Relaxed crystal structures

CoNiGe4 (P4/mmm), relaxed in r2SCAN:
{"group": "P4/mmm", "cell": {"a": 3.982, "c": 5.621}, "sites": [["Co", "1a", 0, 0, 0], ["Ni", "1d", 0.5, 0.5, 0.5], ["Ge", "4i", 0, 0.5, 0.2469]]}

CoNi3H8 (Pm-3m), relaxed in r2SCAN:
{"group": "Pm-3m", "cell": {"a": 4.01}, "sites": [["Co", "1a", 0, 0, 0], ["Ni", "3c", 0, 0.5, 0.5], ["H", "8g", 0.2437, 0.2437, 0.2437]]}

NiH2 (Fm-3m), relaxed in r2SCAN:
{"group": "Fm-3m", "cell": {"a": 4.026}, "sites": [["Ni", "4a", 0, 0, 0], ["H", "8c", 0.25, 0.25, 0.25]]}

CoNi3H8 (Pm-3m), relaxed in PBEsol:
{"group": "Pm-3m", "cell": {"a": 3.994}, "sites": [["Co", "1a", 0, 0, 0], ["Ni", "3c", 0, 0.5, 0.5], ["H", "8g", 0.2438, 0.2438, 0.2438]]}

CoNi2H4 (P4/mmm), relaxed in r2SCAN:
{"group": "P4/mmm", "cell": {"a": 3.556, "c": 3.595}, "sites": [["Co", "1c", 0.5, 0.5, 0], ["Ni", "2e", 0, 0.5, 0.5], ["H", "1d", 0.5, 0.5, 0.5], ["H", "1b", 0, 0, 0.5], ["H", "2f", 0, 0.5, 0]]}

CoNiP6 (C2/m), relaxed in r2SCAN:
{"group": "C2/m", "cell": {"a": 10.986, "b": 7.734, "c": 7.74, "beta": 135.13}, "sites": [["Co", "4e", 0.25, 0.25, 0], ["Ni", "4f", 0.25, 0.25, 0.5], ["P", "8j", 0.1441, 0.3519, 0.1401], ["P", "8j", 0.0042, 0.1439, 0.6522], ["P", "4i", 0.3491, 0, 0.2045], ["P", "4i", 0.3545, 0, 0.4987]]}

CoNiBe6 (P4/mmm), relaxed in r2SCAN:
{"group": "P4/mmm", "cell": {"a": 3.614, "c": 5.104}, "sites": [["Co", "1a", 0, 0, 0], ["Ni", "1d", 0.5, 0.5, 0.5], ["Be", "4i", 0, 0.5, 0.2468], ["Be", "1b", 0, 0, 0.5], ["Be", "1c", 0.5, 0.5, 0]]}

CoNiGa8 (P4/mmm), relaxed in r2SCAN:
{"group": "P4/mmm", "cell": {"a": 5.689, "c": 5.202}, "sites": [["Co", "1a", 0, 0, 0], ["Ni", "1c", 0.5, 0.5, 0], ["Ga", "8r", 0.2487, 0.2487, 0.2584]]}

CoNiGa8 (I4/mmm), relaxed in r2SCAN:
{"group": "I4/mmm", "cell": {"a": 5.703, "c": 10.382}, "sites": [["Co", "2a", 0, 0, 0], ["Ni", "2b", 0, 0, 0.5], ["Ga", "16m", 0.2472, 0.2472, 0.1291]]}

CoNi3H6 (P1), relaxed in r2SCAN:
{"group": "P1", "cell": {"a": 4.301, "b": 4.303, "c": 4.539, "alpha": 62.62, "beta": 66.94, "gamma": 60.63}, "sites": [["Co", "1a", 0, 0, 0], ["Ni", "1a", 0.1359, 0.2495, 0.3623], ["Ni", "1a", 0.4014, 0.4461, 0.7012], ["Ni", "1a", 0.7497, 0.7982, 0.65], ["H", "1a", 0.0138, 0.4188, 0.97], ["H", "1a", 0.1468, 0.8379, 0.4086], ["H", "1a", 0.4265, 0.6342, 0.9264], ["H", "1a", 0.5022, 0.2178, 0.4346], ["H", "1a", 0.6323, 0.0238, 0.9156], ["H", "1a", 0.746, 0.5984, 0.4189]]}

CoNi3H6 (R3), no spin, relaxed in r2SCAN:
{"group": "R3", "cell": {"a": 4.248, "c": 11.512}, "sites": [["Co", "3a", 0, 0, 0], ["Ni", "3a", 0, 0, 0.2178], ["Ni", "3a", 0, 0, 0.5469], ["Ni", "3a", 0, 0, 0.7719], ["H", "9b", 0.0237, 0.4043, 0.7839], ["H", "9b", 0.0474, 0.7039, 0.3042]]}

CoNi2Ga7 (I4/mmm), relaxed in r2SCAN:
{"group": "I4/mmm", "cell": {"a": 8.375, "c": 8.313}, "sites": [["Co", "4e", 0, 0, 0.3523], ["Ni", "8i", 0.3506, 0, 0], ["Ga", "4d", 0, 0.5, 0.25], ["Ga", "8j", 0.2506, 0.5, 0], ["Ga", "16m", 0.1585, 0.1585, 0.1624]]}
